Relaxed surfaces of SbP3N12Mg8 (Cm)

Miller indices refer to the conventional cell with roughly a = 5.7 Å, b = 9.9 Å, c = 9.7 Å, beta = 90.3°. A slab's termination, or an adsorbate's site, needn't be the most stable one. Unless it was free, the lattice is the bulk crystal's, which may come from another functional.

A (010) slab (24 Mg, 36 N, 9 P and 3 Sb atoms), relaxed in r2SCAN+rVV10:
72
Lattice="5.7135 0 0 0.0308 9.7576 0 0 0 27.5135" pbc="T T F"
N 3.849 7.884 7.045
Mg 3.717 0.243 7.303
Mg 1.994 7.152 7.257
N 1.709 0.54 7.45
Mg 1.91 2.521 7.41
Mg 3.817 4.577 7.394
N 3.996 2.566 7.494
N 1.832 5.034 7.527
Sb 4.767 7.379 8.676
N 0.902 8.099 8.724
P 1.023 0.055 8.799
N 5.088 5.376 8.765
N 5.106 0.633 8.941
P 4.798 2.317 8.895
N 0.627 3.062 8.922
P 0.933 4.732 8.868
N 1.774 0.38 10.205
N 3.988 2.766 10.232
N 1.685 5.161 10.246
Mg 1.866 7.317 10.4
N 3.862 7.644 10.379
Mg 3.781 0.008 10.541
Mg 1.943 2.425 10.48
Mg 3.783 4.873 10.465
Mg 0.909 0.106 12.078
Mg 0.926 4.77 12.143
Mg 4.75 7.257 12.145
N 0.976 7.752 12.137
Mg 4.768 2.48 12.15
N 4.592 0.441 12.383
N 1.143 2.686 12.386
N 4.572 5.115 12.395
P 3.856 0.037 13.757
N 2.239 0.637 13.757
P 1.946 2.327 13.757
N 3.493 3.049 13.757
P 3.759 4.724 13.757
N 2.192 5.347 13.757
Sb 1.918 7.341 13.757
N 3.743 8.098 13.757
N 4.592 0.441 15.13
N 1.143 2.686 15.127
N 4.572 5.115 15.118
Mg 0.909 0.106 15.435
Mg 4.768 2.48 15.363
Mg 0.926 4.77 15.37
Mg 4.75 7.257 15.368
N 0.976 7.752 15.376
Mg 3.781 0.008 16.973
Mg 1.943 2.425 17.033
Mg 3.783 4.873 17.048
Mg 1.866 7.317 17.113
N 3.862 7.644 17.135
N 1.774 0.38 17.308
N 3.988 2.766 17.282
N 1.685 5.161 17.267
N 5.106 0.633 18.573
P 4.798 2.317 18.618
N 0.627 3.062 18.591
P 0.933 4.732 18.645
P 1.023 0.055 18.715
N 5.088 5.376 18.749
Sb 4.767 7.379 18.837
N 0.902 8.099 18.79
N 3.996 2.566 20.019
N 1.832 5.034 19.987
N 1.709 0.54 20.064
Mg 1.91 2.521 20.103
Mg 3.817 4.577 20.119
Mg 3.717 0.243 20.21
Mg 1.994 7.152 20.256
N 3.849 7.884 20.469

A (100) slab (32 Mg, 48 N, 12 P and 4 Sb atoms), relaxed in r2SCAN+rVV10 with the first 48 atoms held:
96
Lattice="9.8339 0 0 0 9.7576 0 0 0 24.4928" pbc="T T F"
N 4.917 3.038 10.017
N 4.917 8.1 10.235
Mg 1.68 0.098 10.293
Mg 8.154 0.098 10.293
P 4.917 4.71 10.273
Mg 1.62 4.767 10.3
Mg 8.214 4.767 10.3
N 1.619 7.728 10.325
N 8.215 7.728 10.325
P 4.917 0.038 10.385
N 1.373 2.693 10.528
N 8.461 2.693 10.528
N 3.546 0.442 11.122
N 6.288 0.442 11.122
N 3.549 5.1 11.081
N 6.285 5.1 11.081
Mg 3.329 7.259 11.242
Mg 6.505 7.259 11.242
P 0 2.33 11.325
Mg 3.314 2.469 11.301
Mg 6.519 2.469 11.301
Sb 0 7.337 11.278
N 0 0.638 11.619
N 0 5.345 11.563
N 0 3.047 12.873
Mg 3.237 0.107 13.149
Mg 6.597 0.107 13.149
P 0 4.719 13.13
N 0 8.109 13.092
P 0 0.047 13.242
Mg 3.297 4.776 13.157
Mg 6.537 4.776 13.157
N 3.298 7.737 13.182
N 6.536 7.737 13.182
N 3.544 2.702 13.385
N 6.29 2.702 13.385
N 1.368 5.109 13.938
N 8.466 5.109 13.938
N 1.371 0.451 13.979
N 8.463 0.451 13.979
Mg 1.588 7.268 14.099
Sb 4.917 7.346 14.134
Mg 8.246 7.268 14.099
P 4.917 2.339 14.181
Mg 1.602 2.478 14.158
Mg 8.231 2.478 14.158
N 4.917 5.354 14.42
N 4.917 0.647 14.476
N 0 3.096 7.307
N 0 8.02 7.312
N 3.309 7.841 7.359
N 6.525 7.841 7.359
Mg 3.223 0.128 7.548
Mg 6.611 0.128 7.548
Mg 3.261 4.624 7.626
Mg 6.573 4.624 7.626
N 3.519 2.598 7.711
N 6.315 2.598 7.711
P 0 4.542 7.843
P 0 9.461 7.857
N 1.354 0.405 8.277
N 8.48 0.405 8.277
N 1.389 5.203 8.274
N 8.445 5.203 8.274
Mg 1.622 7.295 8.255
Mg 8.212 7.295 8.255
Sb 4.917 7.408 8.306
Mg 1.578 2.383 8.394
Mg 8.255 2.383 8.394
P 4.917 2.295 8.477
N 4.917 5.355 8.679
N 4.917 0.617 8.775
N 4.917 3.047 15.713
P 4.917 4.713 15.983
N 4.917 8.105 16.016
Mg 1.743 0.022 16.056
Mg 8.091 0.022 16.056
Mg 1.6 4.808 16.082
Mg 8.234 4.808 16.082
N 1.648 7.712 16.125
N 8.186 7.712 16.125
P 4.917 0.109 16.161
N 1.364 2.776 16.201
N 8.47 2.776 16.201
P 0 2.066 16.601
N 3.538 0.522 16.841
N 6.296 0.522 16.841
N 3.536 5.057 16.752
N 6.298 5.057 16.752
Mg 3.272 2.513 16.872
Mg 6.562 2.513 16.872
Mg 3.361 7.101 16.905
Mg 6.473 7.101 16.905
N 0 0.581 17.046
Sb 0 7.173 16.984
N 0 5.294 17.314

A (110) slab (24 Mg, 36 N, 9 P and 3 Sb atoms), relaxed in r2SCAN+rVV10 with the first 24 atoms held:
72
Lattice="5.6866 0 0 0.0155 9.7576 0 0 0 28.0562" pbc="T T F"
N 0.327 3.047 12.1
P 0.459 4.718 12.322
N 2.048 5.106 12.333
N 0.445 8.108 12.289
P 0.507 0.046 12.419
N 2.064 0.448 12.367
Mg 2.357 2.474 12.406
Mg 2.322 7.264 12.362
N 5.379 0.452 13.745
N 5.369 5.11 13.708
Mg 3.348 0.11 13.965
Mg 5.272 2.478 14.016
Mg 3.308 4.78 14.002
Mg 5.263 7.269 13.957
N 3.325 7.741 14.024
N 3.206 2.706 14.322
Mg 0.507 4.784 15.629
Mg 0.444 0.115 15.653
P 2.418 2.344 15.701
N 0.831 2.71 15.702
Sb 2.402 7.352 15.661
N 0.524 7.745 15.651
N 2.543 5.359 15.908
N 2.563 0.652 15.956
N 3.3 8.043 7.265
N 4.922 0.454 7.431
N 3.123 3.133 7.361
Mg 5.076 7.153 7.37
Mg 5.023 2.434 7.507
N 4.92 5.137 7.557
P 3.582 9.503 7.753
P 3.48 4.565 7.85
N 2.545 0.356 8.825
N 2.506 5.256 8.908
Mg 2.392 7.329 8.937
Mg 0.522 0.071 8.97
N 0.429 7.741 9.019
Mg 2.389 2.356 9.083
Mg 0.525 4.753 9.097
N 0.351 2.672 9.375
Sb 5.229 7.346 10.685
N 3.348 7.742 10.71
Mg 3.285 0.081 10.768
P 5.239 2.323 10.758
N 3.652 2.698 10.761
Mg 3.344 4.794 10.76
N 5.389 0.635 11.012
N 5.374 5.351 10.971
N 3.185 3.067 17.04
N 4.923 5.126 17.242
N 4.928 0.459 17.308
Mg 5.21 2.514 17.287
P 3.338 4.746 17.268
Mg 5.184 7.247 17.303
N 3.304 8.103 17.254
P 3.37 0.044 17.354
N 2.521 0.431 18.661
N 2.596 5.142 18.676
Mg 2.345 2.454 18.884
Mg 0.563 9.673 18.851
Mg 0.51 4.942 18.985
Mg 2.469 7.296 19.029
N 0.485 7.619 19.041
N 0.365 2.881 19.169
P 5.117 2.081 20.173
Mg 3.396 0.206 20.548
N 3.635 2.561 20.49
Mg 3.542 4.572 20.499
N 5.461 0.622 20.6
Sb 5.104 7.211 20.641
N 3.328 7.934 20.796
N 5.36 5.323 20.863

A (010) slab (40 Mg, 60 N, 15 P and 5 Sb atoms), relaxed in r2SCAN+rVV10 with the first 40 atoms held:
120
Lattice="5.7135 0 0 0.0308 9.7576 0 0 0 37.3474" pbc="T T F"
N 4.605 0.446 15.128
N 1.161 2.699 15.13
N 4.578 5.104 15.125
Mg 4.746 7.262 15.345
Mg 0.918 0.104 15.436
Mg 4.79 2.472 15.359
Mg 0.94 4.773 15.376
N 0.974 7.734 15.376
Mg 3.774 0.104 16.994
Mg 1.933 2.472 17.071
Mg 3.797 4.773 17.054
Mg 1.889 7.262 17.086
N 3.831 7.734 17.054
N 1.748 0.446 17.303
N 4.018 2.699 17.3
N 1.722 5.104 17.306
P 1.01 0.044 18.674
N 5.103 0.64 18.674
P 4.813 2.332 18.674
N 0.651 3.045 18.674
P 0.913 4.716 18.674
N 5.062 5.347 18.674
Sb 4.782 7.34 18.674
N 0.885 8.106 18.674
N 1.748 0.446 20.045
N 4.018 2.699 20.047
N 1.722 5.104 20.042
Mg 1.933 2.472 20.276
Mg 3.797 4.773 20.293
Mg 1.889 7.262 20.262
N 3.831 7.734 20.293
Mg 3.774 0.104 20.353
Mg 0.918 0.104 21.911
Mg 4.79 2.472 21.988
Mg 0.94 4.773 21.971
Mg 4.746 7.262 22.003
N 0.974 7.734 21.971
N 4.605 0.446 22.22
N 1.161 2.699 22.217
N 4.578 5.104 22.223
N 3.856 7.888 7.042
Mg 3.725 0.245 7.302
Mg 2.001 7.16 7.257
Mg 1.916 2.518 7.412
Mg 3.822 4.578 7.397
N 1.715 0.538 7.451
N 4.001 2.567 7.494
N 1.839 5.041 7.529
Sb 4.773 7.381 8.674
N 0.908 8.101 8.726
P 1.029 0.056 8.801
N 5.095 5.379 8.765
N 5.112 0.635 8.941
P 4.805 2.319 8.895
N 0.633 3.065 8.921
P 0.939 4.735 8.869
N 1.78 0.385 10.205
N 3.995 2.771 10.231
N 1.692 5.16 10.248
Mg 1.872 7.316 10.4
N 3.866 7.645 10.375
Mg 3.787 0.009 10.541
Mg 1.951 2.429 10.481
Mg 3.792 4.876 10.467
Mg 0.916 0.111 12.079
Mg 4.776 2.481 12.149
Mg 0.935 4.77 12.147
Mg 4.756 7.26 12.139
N 0.981 7.755 12.135
N 4.599 0.444 12.38
N 1.151 2.686 12.389
N 4.581 5.119 12.399
N 3.746 8.103 13.742
P 3.866 0.041 13.757
N 2.248 0.639 13.761
P 1.956 2.33 13.76
N 3.505 3.048 13.755
P 3.768 4.722 13.758
N 2.202 5.349 13.76
Sb 1.924 7.343 13.753
P 3.866 0.041 23.591
N 2.248 0.639 23.587
P 1.956 2.33 23.587
N 3.505 3.048 23.592
P 3.768 4.722 23.589
N 2.202 5.349 23.587
Sb 1.924 7.343 23.594
N 3.746 8.103 23.606
N 4.581 5.119 24.948
N 4.599 0.444 24.967
N 1.151 2.686 24.959
Mg 4.776 2.481 25.199
Mg 0.935 4.77 25.2
Mg 4.756 7.26 25.208
N 0.981 7.755 25.212
Mg 0.916 0.111 25.269
Mg 3.787 0.009 26.807
Mg 1.951 2.429 26.866
Mg 3.792 4.876 26.881
Mg 1.872 7.316 26.948
N 3.866 7.645 26.973
N 1.78 0.385 27.142
N 3.995 2.771 27.117
N 1.692 5.16 27.099
N 5.112 0.635 28.406
N 0.633 3.065 28.427
P 1.029 0.056 28.547
P 4.805 2.319 28.452
P 0.939 4.735 28.479
N 5.095 5.379 28.582
N 0.908 8.101 28.621
Sb 4.773 7.381 28.674
N 1.839 5.041 29.818
N 1.715 0.538 29.897
Mg 1.916 2.518 29.936
N 4.001 2.567 29.854
Mg 3.725 0.245 30.045
Mg 3.822 4.578 29.95
Mg 2.001 7.16 30.091
N 3.856 7.888 30.305
